Relaxed structures: amorphous Mo50B40Si10

A learned potential made each cell by melting and quenching, and DFT then relaxed it at 0 K.

A cell of the glass, with its volume free (40 B, 50 Mo and 10 Si atoms), relaxed in r2SCAN:
100
Lattice="10.5226 0 0 0 10.5226 0 0 0 10.5226" pbc="T T T"
Si 7.461 1.14 0.118
Mo 5.267 2.454 0.355
B 2.972 2.962 0.396
Mo 5.095 7.904 0.448
B 9.385 10.499 0.415
B 6.722 4.385 0.543
Mo 2.559 9.607 0.636
B 8.962 7.416 0.771
B 3.15 1.228 0.974
Mo 4.43 5.051 1.075
Mo 5.183 0.009 1.229
Si 0.895 0.877 1.265
B 9.682 3.995 1.258
Mo 7.675 9.229 1.366
B 2.255 4.194 1.544
Mo 2.448 6.868 1.521
B 8.101 4.584 1.698
Mo 6.944 6.47 1.782
Mo 10.51 8.974 1.972
Mo 10.34 6.026 2.062
Mo 8.89 1.05 2.33
B 3.916 8.566 2.25
B 4.625 6.95 2.462
Mo 3.504 2.547 2.597
Mo 0.533 3.021 2.627
B 8.683 3.302 2.598
Mo 6.198 3.757 2.667
B 2.191 8.839 2.693
B 6.751 0.15 3.027
B 5.583 1.447 2.993
B 8.533 7.631 3.036
B 1.253 7.416 3.245
B 0.102 0.36 3.262
Mo 6.03 8.514 3.505
Mo 3.757 10.392 3.509
Mo 2.319 5.026 3.633
B 4.295 4.066 3.835
Mo 8.314 5.29 3.898
B 9.396 3.253 4.133
Mo 8.606 9.674 4.136
Mo 7.433 2.116 4.235
Mo 5.377 5.814 4.227
Si 1.909 1.377 4.251
B 5.142 2.56 4.279
Mo 3.259 7.661 4.308
Mo 1.131 9.493 4.608
Mo 10.176 7.286 4.721
B 7.795 7.47 4.751
B 1.369 3.302 4.898
B 6.858 4.202 4.979
Si 0.08 4.858 5.012
Mo 10.153 1.466 5.174
B 4.776 8.992 5.256
Mo 5.45 0.555 5.381
B 3.115 9.559 5.629
Mo 3.411 2.923 5.665
Mo 2.541 5.588 6.138
Si 7.858 0.682 6.289
Mo 8.64 3.604 6.333
Si 4.672 7.126 6.328
B 8.604 7.49 6.341
Mo 6.851 8.819 6.41
Mo 6.814 5.833 6.539
Mo 6.014 2.871 6.55
B 4.599 4.834 6.629
Mo 9.822 9.442 6.727
Mo 2.031 0.635 6.942
Mo 0.897 3.495 7.099
Mo 1.921 8.125 7.227
B 4.268 1.482 7.272
Mo 10.222 6.065 7.316
Mo 4.365 9.464 7.449
Mo 9.749 1.628 7.842
B 5.593 4.341 8.01
B 8.36 5.093 8.045
B 10.504 8.283 8.319
Mo 6.239 0.688 8.381
Mo 3.247 3.618 8.44
B 9.575 3.916 8.493
Si 1.943 5.767 8.55
B 5.179 2.574 8.636
Mo 4.604 6.191 8.611
Mo 8.41 7.539 8.62
B 6.868 5.538 8.773
B 2.665 9.612 8.827
Si 8.454 10.068 8.806
B 1.325 2.073 8.934
Si 6.251 8.707 8.931
Mo 7.412 3.222 9.013
Mo 3.453 1.079 9.354
Mo 0.609 10.308 9.403
Si 2.925 7.692 9.642
B 5.433 4.357 9.716
B 4.49 9.672 9.685
Mo 0.446 7.224 10.072
Mo 8.758 5.319 10.24
Mo 9.846 2.258 10.313
Mo 1.039 4.279 10.3
B 6.211 6.056 10.281
B 9.383 8.863 10.367

A cell of the glass, with its volume free (40 B, 50 Mo and 10 Si atoms), relaxed in r2SCAN:
100
Lattice="10.4762 0 0 0 10.4762 0 0 0 10.4762" pbc="T T T"
B 8.715 0.544 0.342
Si 7.792 6.83 0.348
Si 0.413 4.063 0.426
Si 0.282 8.015 0.491
Mo 4.471 8.569 0.499
B 6.724 3.506 0.643
B 5.522 0.549 0.665
B 2.12 8.941 0.845
B 3.823 4.639 0.991
Mo 5.87 5.54 1.341
B 9.428 9.683 1.262
Si 2.216 1.414 1.423
Mo 7.119 9.404 1.434
B 3.978 0.115 1.541
Mo 4.757 2.614 1.644
Mo 8.459 4.587 1.67
Mo 3.231 6.692 1.733
Mo 10.121 1.967 1.78
Mo 7.391 1.712 2
Mo 2.087 3.9 2.279
Mo 9.164 7.363 2.282
B 2.879 9.05 2.321
B 5.46 0.512 2.391
Mo 0.789 9.81 2.631
B 4.255 4.71 2.708
Si 0.779 6.011 2.67
Mo 4.922 8.873 3.114
B 7.336 6.099 3.179
B 6.946 7.859 3.155
B 10.338 3.778 3.367
B 6.581 10.43 3.55
Mo 3.373 0.536 3.59
B 8.622 3.231 3.557
B 5.526 1.833 3.681
Mo 6.458 4.04 3.733
B 2.995 5.477 3.692
Mo 8.675 9.614 3.723
Mo 1.365 2.071 3.94
Mo 5.117 6.426 4.032
B 9.957 0.84 4.103
Mo 2.469 7.698 4.108
Mo 9.054 5.366 4.397
Si 10.471 7.78 4.374
B 8.065 7.463 4.481
Mo 3.868 3.497 4.706
Mo 7.558 1.557 4.768
Mo 1.255 4.936 5.027
Mo 6.432 8.864 5.314
B 7.938 3.741 5.402
B 3.3 5.905 5.355
Si 3.734 9.326 5.424
Mo 0.908 10.139 5.446
Mo 9.957 2.629 5.56
B 9.24 0.327 5.706
Mo 5.02 0.935 5.718
B 2.734 1.399 5.661
B 1.942 3.067 6.041
B 4.893 5.326 5.961
B 10.195 6.353 6.023
Mo 6.924 6.361 6.393
Mo 9.109 8.569 6.407
Mo 1.547 7.512 6.531
Mo 6.06 3.487 6.688
B 1.429 1.561 6.874
Mo 4.236 7.414 6.891
Mo 7.267 0.298 7.176
Mo 8.969 4.895 7.234
B 5.171 9.509 7.182
Mo 2.972 4.873 7.291
B 0.688 5.661 7.435
Mo 3.577 2.295 7.543
B 7.211 8.465 7.543
Mo 2.631 10.162 7.537
Si 8.178 2.586 7.624
B 5.248 5.491 7.702
B 9.997 6.971 7.665
B 4.935 0.607 7.934
Mo 10.03 0.809 7.897
Mo 0.621 3.432 7.982
B 8.262 7.029 8.135
Si 0.413 8.997 8.172
B 4.763 3.974 8.604
B 1.71 1.5 8.742
B 4.279 8.864 8.682
Mo 6.974 4.803 9.101
Mo 6.174 7.336 9.101
B 8.071 0.879 9.22
Mo 6.216 9.887 9.342
Mo 5.941 2.111 9.368
Si 1.693 5.483 9.383
Mo 2.299 8 9.401
Mo 8.717 9.025 9.445
Mo 4.073 5.951 9.629
Mo 9.821 6.028 9.671
Mo 3.573 0.518 9.917
B 0.473 2.153 9.857
Mo 2.863 3.303 9.939
Mo 8.755 2.839 10.017
Mo 0.695 0.011 10.33
B 5.113 4.034 10.361

A cell of the glass, with its volume free (40 B, 50 Mo and 10 Si atoms), relaxed in r2SCAN:
100
Lattice="10.5042 0 0 0 10.5042 0 0 0 10.5042" pbc="T T T"
Si 9.649 7.834 0.109
Si 3.19 7.731 0.342
Mo 8.37 1.722 0.535
B 5.902 8.527 0.524
Mo 0.158 10.172 0.508
Si 10.363 4.442 0.716
B 4.138 3.856 0.898
B 1.912 1.266 0.981
B 4.546 9.622 1.208
Mo 4.157 1.571 1.311
Mo 8.452 5.951 1.456
Mo 2.044 3.704 1.668
B 7.135 7.907 1.73
B 8.575 3.601 1.79
Mo 6.186 4.007 1.811
Mo 0.931 6.692 1.843
Mo 6.752 10.321 1.845
Mo 3.712 5.84 1.906
B 6.175 6.306 1.863
B 9.07 0.314 2.289
Mo 0.087 2.014 2.258
Mo 2.591 9.632 2.289
Mo 9.198 8.593 2.59
B 2.324 1.734 2.652
B 0.417 10.015 2.686
Mo 5.121 8.12 2.817
B 4.677 10.392 2.792
Si 5.573 1.958 3.281
B 7.877 4.314 3.257
B 2.69 7.387 3.262
Mo 7.962 2.042 3.419
Mo 10.052 4.476 3.425
B 1.963 4.999 3.398
B 5.438 5.645 3.383
B 7.136 8.67 3.517
B 1.486 0.609 3.649
B 9.873 6.815 3.653
Mo 3.99 3.847 3.792
B 8.044 10.198 3.778
B 0.934 6.187 4.036
Mo 7.527 6.421 4.006
B 6.347 4.066 4.105
B 4.101 6.565 4.089
Mo 3.556 1.005 4.352
Mo 10.012 0.35 4.474
Mo 0.969 8.339 4.513
B 3.39 8.354 4.548
Mo 5.98 10.336 4.592
Mo 1.559 2.959 4.727
B 9.703 2.556 4.803
Mo 8.277 8.624 5.52
Mo 2.54 6.128 5.55
Mo 8.067 3.89 5.655
Mo 5.3 5.314 5.722
Mo 5.445 7.878 5.654
Si 1.591 0.569 5.797
B 10.303 3.914 5.753
Mo 10.087 6.119 5.836
Mo 8.086 0.977 5.936
Mo 5.608 2.519 5.931
B 3.392 3.728 5.964
B 4.45 0.651 6.381
Si 7.602 6.327 6.586
Mo 3.169 9.272 6.641
Mo 10.502 9.506 6.802
B 1.053 7.515 6.888
Mo 10.269 2.019 7.043
B 4.041 7.006 7.226
Mo 6.206 10.171 7.198
Mo 1.379 4.243 7.328
Mo 2.977 1.924 7.5
B 8.371 9.685 7.562
B 2.254 6.407 7.729
B 7.16 8.238 7.699
B 5.674 6.486 7.809
B 5.182 1.502 7.893
Mo 3.954 4.743 7.913
Mo 6.606 4.484 8.008
Mo 9.329 7.585 8.045
Mo 9.282 4.542 8.062
B 0.503 6.156 8.106
B 4.251 0.061 8.173
Mo 7.405 1.938 8.271
Si 1.25 0.247 8.485
Mo 5.07 8.415 8.839
B 3.437 6.846 8.915
Si 9.455 0.502 8.953
B 9.248 2.636 9.137
Mo 1.311 8.162 9.069
Mo 7.41 6.707 9.51
Si 3.001 3.262 9.728
Mo 7.527 9.577 9.691
Mo 0.737 2.429 9.802
Mo 5.433 2.968 9.761
Mo 1.946 5.55 9.887
Mo 3.016 10.205 10.047
Si 7.771 4.104 10.243
Mo 5.021 5.825 10.181
B 6.442 0.989 10.35
B 5.402 10.17 10.354

A cell of the glass, with its volume free (40 B, 50 Mo and 10 Si atoms), relaxed in r2SCAN:
100
Lattice="10.528 0 0 0 10.528 0 0 0 10.528" pbc="T T T"
Si 7.414 0.487 0.174
B 1.751 3.343 0.167
B 8.219 3.968 0.153
B 3.297 4.4 0.224
Mo 1.58 7.888 0.176
Si 6.537 6.779 0.268
B 0.732 10.266 0.353
Mo 10.319 4.712 0.645
Mo 3.207 10.199 0.902
B 2.928 5.932 1.017
Si 9.552 7.129 1.02
Mo 3.505 2.355 1.233
Mo 6.623 2.736 1.292
Mo 5.122 4.977 1.411
B 8.759 3.314 1.619
Mo 4.31 7.65 1.825
Si 5.666 0.361 1.899
Mo 7.413 8.765 1.883
Mo 1.069 1.242 2.046
Mo 7.797 5.552 2.034
Mo 0.035 9.131 2.243
B 10.276 2.974 2.25
Mo 8.705 0.913 2.42
Mo 1.796 4.135 2.417
Mo 1.564 6.867 2.607
B 3.541 5.713 2.699
B 2.695 8.848 2.705
Si 10.082 5.445 3.117
B 8.872 7.46 3.089
B 6.443 4.216 3.212
B 5.845 8.041 3.227
Mo 3.608 0.336 3.485
Mo 4.344 3.533 3.514
B 2.442 2.248 3.582
B 10.491 0.372 3.842
Mo 8.541 3.608 3.847
B 7.298 7.759 3.96
Mo 5.365 6.095 4.052
B 10.419 7.486 4.123
Mo 6.692 1.963 4.201
B 2.952 5.391 4.224
Mo 6.273 9.965 4.231
B 1.586 0.863 4.342
Si 4.089 8.392 4.375
Mo 9.042 9.313 4.446
Mo 0.305 2.699 4.474
B 8.998 1.175 4.637
Mo 1.596 9.173 4.578
B 2.26 3.762 4.659
Mo 8.565 6.37 5.058
Mo 0.934 5.651 5.191
B 5.032 1.094 5.33
B 5.051 2.812 5.404
Mo 6.726 4.295 5.724
B 8.027 0.262 5.772
Mo 2.937 1.909 5.915
B 9.479 4.39 5.974
Mo 3.81 4.503 6.116
Mo 0.166 0.565 6.235
Mo 4.173 9.945 6.338
B 6.368 0.339 6.367
Mo 10.432 8.062 6.422
Mo 8.58 2.412 6.516
Si 5.444 6.422 6.454
Mo 2.983 7.274 6.504
Mo 7.249 8.718 6.503
B 1.792 9.268 6.86
Mo 0.902 3.577 7.007
B 9.875 5.813 6.955
B 8.643 7.157 7.212
B 2.136 0.369 7.381
Mo 5.587 2.178 7.368
B 1.043 6.303 7.442
B 2.425 5.269 7.51
B 7.171 3.916 7.853
Si 5.172 8.207 7.88
B 3.587 1.1 8.016
Mo 8.09 0.305 8.157
B 10.174 1.838 8.246
Si 5.338 4.618 8.182
B 1.448 7.913 8.225
B 8.8 8.673 8.168
Mo 7.083 6.323 8.401
Mo 9.219 4.217 8.593
Mo 0.31 9.869 8.574
Mo 3.135 9.348 8.716
Mo 3.253 3.388 8.753
Mo 9.955 6.93 9.032
Si 7.295 2.513 9.299
B 0.664 3.199 9.293
Mo 1.613 5.4 9.473
Mo 1.885 1.238 9.599
Mo 4.18 6.426 9.644
Mo 4.991 1.143 9.862
B 8.317 5.667 10.216
Mo 5.795 9.079 10.159
Mo 9.601 1.924 10.445
B 4.879 3.436 10.356
B 3.738 8.376 10.459
Mo 9.188 9.336 10.452

A cell of the glass, with its volume free (40 B, 50 Mo and 10 Si atoms), relaxed in r2SCAN:
100
Lattice="10.5164 0 0 0 10.5164 0 0 0 10.5164" pbc="T T T"
Mo 2.748 1.407 0.116
Mo 0.596 7.335 0.146
B 2.569 9.052 0.084
Mo 5.124 6.379 0.18
B 3.027 7.267 0.305
B 5.099 1.248 0.599
Si 2.164 3.841 0.644
Mo 8.838 1.688 0.713
Mo 7.285 4.435 0.704
B 6.596 2.285 1.134
B 8.123 9.64 1.192
Mo 5.932 8.629 1.297
B 9.523 8.655 1.262
Mo 0.886 10.095 1.298
Mo 10.076 4.189 1.374
Si 0.778 2.106 1.492
B 6.88 6.509 1.539
Si 9.293 6.445 1.662
B 2.276 8.229 1.657
B 3.952 4.478 1.855
B 3.953 7.639 1.901
Mo 3.737 10.026 1.939
Mo 2.281 5.869 2.124
Mo 4.709 2.47 2.365
Mo 6.753 0.466 2.523
B 7.574 5.502 2.698
Mo 7.914 8.1 2.95
Mo 0.345 8.038 2.974
Mo 7.586 3.193 3.139
Mo 5.235 6.073 3.051
Mo 2.423 1.47 3.34
B 3.182 3.846 3.308
B 1.865 9.803 3.305
Mo 9.912 1.623 3.471
B 4.701 0.576 3.678
Mo 2.843 7.863 3.937
Mo 5.425 8.823 3.916
Mo 0.922 3.851 4.003
Mo 9.352 5.602 4.018
B 5.874 1.809 4.164
B 6.976 5.057 4.229
Si 9.401 9.895 4.217
B 1.055 6.265 4.307
B 7.332 9.865 4.266
B 3.433 10.032 4.265
B 9.263 3.337 4.682
Mo 5.246 3.774 4.799
B 3.023 3.091 4.998
B 4.54 6.927 4.989
Mo 2.939 5.341 5.083
Mo 7.795 1.257 5.309
Si 6.65 6.719 5.326
B 1.705 1.968 5.374
Mo 1.393 10.257 5.442
Mo 10.194 7.859 5.459
Mo 4.105 1.055 5.831
Mo 7.875 4.34 6.127
Mo 7.695 8.811 6.091
B 1.728 3.609 6.292
Mo 4.646 8.731 6.312
Mo 10.263 2.286 6.414
Mo 0.016 5.146 6.418
B 8.59 6.515 6.481
Si 6.098 2.607 6.744
Mo 1.911 7.536 6.666
Si 4.243 6.248 6.947
Si 9.753 10.199 6.89
Si 6.198 0.201 7.058
B 2.932 9.819 7.186
Mo 3.847 3.772 7.321
B 2.034 5.129 7.255
Mo 2.178 1.488 7.677
B 9.115 3.659 7.937
Mo 6.751 6.786 7.913
B 6.048 8.921 7.984
Mo 9.789 7.731 8.062
Mo 8.206 1.644 8.164
B 10.456 0.985 8.409
B 0.753 5.926 8.454
Mo 6.676 4.125 8.59
B 4.88 5.341 8.64
B 7.685 8.818 8.591
B 1.5 7.519 8.731
Mo 3.778 8.074 8.722
Mo 4.98 1.639 8.794
Mo 1.425 9.725 8.82
B 2.84 3.024 9.153
Mo 9.182 5.419 9.209
Mo 0.334 3.009 9.265
Mo 2.713 5.499 9.394
B 5.965 8.285 9.589
B 8.595 3.326 9.692
Mo 9.427 9.863 9.752
Mo 6.853 0.002 10.044
B 7.009 2.425 9.962
Si 4.39 10.014 10.007
B 0.436 1.008 10.137
B 0.657 5.094 10.139
Mo 4.7 3.673 10.332
Mo 7.958 7.585 10.429

A cell of the glass, with its volume free (40 B, 50 Mo and 10 Si atoms), relaxed in r2SCAN:
100
Lattice="10.534 0 0 0 10.534 0 0 0 10.534" pbc="T T T"
B 5.967 1.546 0.021
Mo 8.116 2.337 0.07
Mo 8.163 7.114 0.052
Mo 3.282 1.889 0.181
Mo 8.456 10.068 0.182
B 3.043 4.112 0.33
Si 0.311 9.988 0.525
Si 7.568 4.755 0.686
Mo 1.651 5.887 0.736
B 1.358 1.098 0.767
B 3.944 5.516 0.778
Mo 5.323 3.588 0.871
B 3.973 9.813 0.87
Mo 1.172 3.283 1.368
Mo 6.266 8.974 1.43
B 9.334 3.428 1.584
B 2.181 7.918 1.635
Mo 10.401 8.062 1.84
Si 7.282 0.86 1.929
Mo 5.672 6.311 1.851
Mo 4.896 0.958 2.008
Mo 9.897 1.248 2.007
B 3.4 6.593 2.094
Mo 9.69 5.496 2.294
Mo 2.2 10.348 2.262
B 2.931 2.159 2.553
Si 7.974 7.309 2.595
Mo 7.301 3.216 2.822
B 1.045 4.808 2.877
Mo 4.084 8.558 2.854
B 5.221 4.444 2.961
B 4.344 2.999 3.075
Mo 8.539 9.624 3.157
B 1.445 1.624 3.458
Mo 1.633 6.814 3.547
Mo 10.055 3.067 3.795
B 8.142 1.346 3.935
Si 6.088 10.35 3.979
Si 6.67 5.525 4.106
Mo 2.263 3.632 4.182
B 9.716 0.741 4.27
B 0.19 5.149 4.389
Mo 6.255 7.912 4.388
B 2.57 9.041 4.377
B 2.038 0.133 4.483
Mo 4.07 6.105 4.498
Mo 0.288 9.336 4.496
Mo 3.958 1.203 4.612
Mo 9.357 7.096 4.751
Mo 5.137 3.743 5.029
Si 7.945 3.769 5.129
B 3.912 8.234 5.297
B 9.012 1.827 5.546
Mo 0.844 1.461 5.683
Mo 8.175 10.085 5.719
Mo 6.617 1.689 5.768
B 3.203 2.896 5.954
Mo 1.329 5.649 6.274
B 3.201 6.833 6.378
Si 7.504 7.642 6.471
Si 0.414 8.027 6.541
Mo 5.413 9.588 6.51
Mo 2.374 9.707 6.544
Mo 9.953 3.894 6.62
B 4.638 2.46 6.675
B 1.763 3.47 6.665
B 10.403 10.074 6.733
Mo 6.919 5.069 7.001
Mo 3.905 4.746 7.306
B 5.047 1.01 7.434
Mo 5.052 7.305 7.572
B 6.741 0.529 7.695
B 0.68 2.39 7.692
Mo 9.062 1.115 7.771
B 0.833 0.574 7.867
Mo 2.892 1.806 7.87
Mo 9.367 6.712 7.906
B 3.874 10.436 7.946
B 0.428 5.488 8.33
Si 8.259 3.532 8.399
Mo 2.067 7.15 8.425
B 3.717 8.831 8.4
Mo 7.644 9.14 8.412
B 7.117 6.944 8.534
Mo 5.87 2.637 8.621
Mo 10.405 9.113 8.792
Mo 1.738 4.017 8.99
B 7.882 5.465 9.051
B 7.231 0.79 9.32
B 4.025 3.718 9.348
B 3.354 5.573 9.537
Mo 5.639 5.535 9.576
Mo 2.346 10.1 9.6
Mo 5.334 10.173 9.608
Mo 0.174 1.781 9.735
B 6.174 7.918 9.813
B 10.53 6.977 10.017
Mo 9.797 4.707 10.053
Mo 3.904 7.723 10.472
B 1.389 8.079 10.496
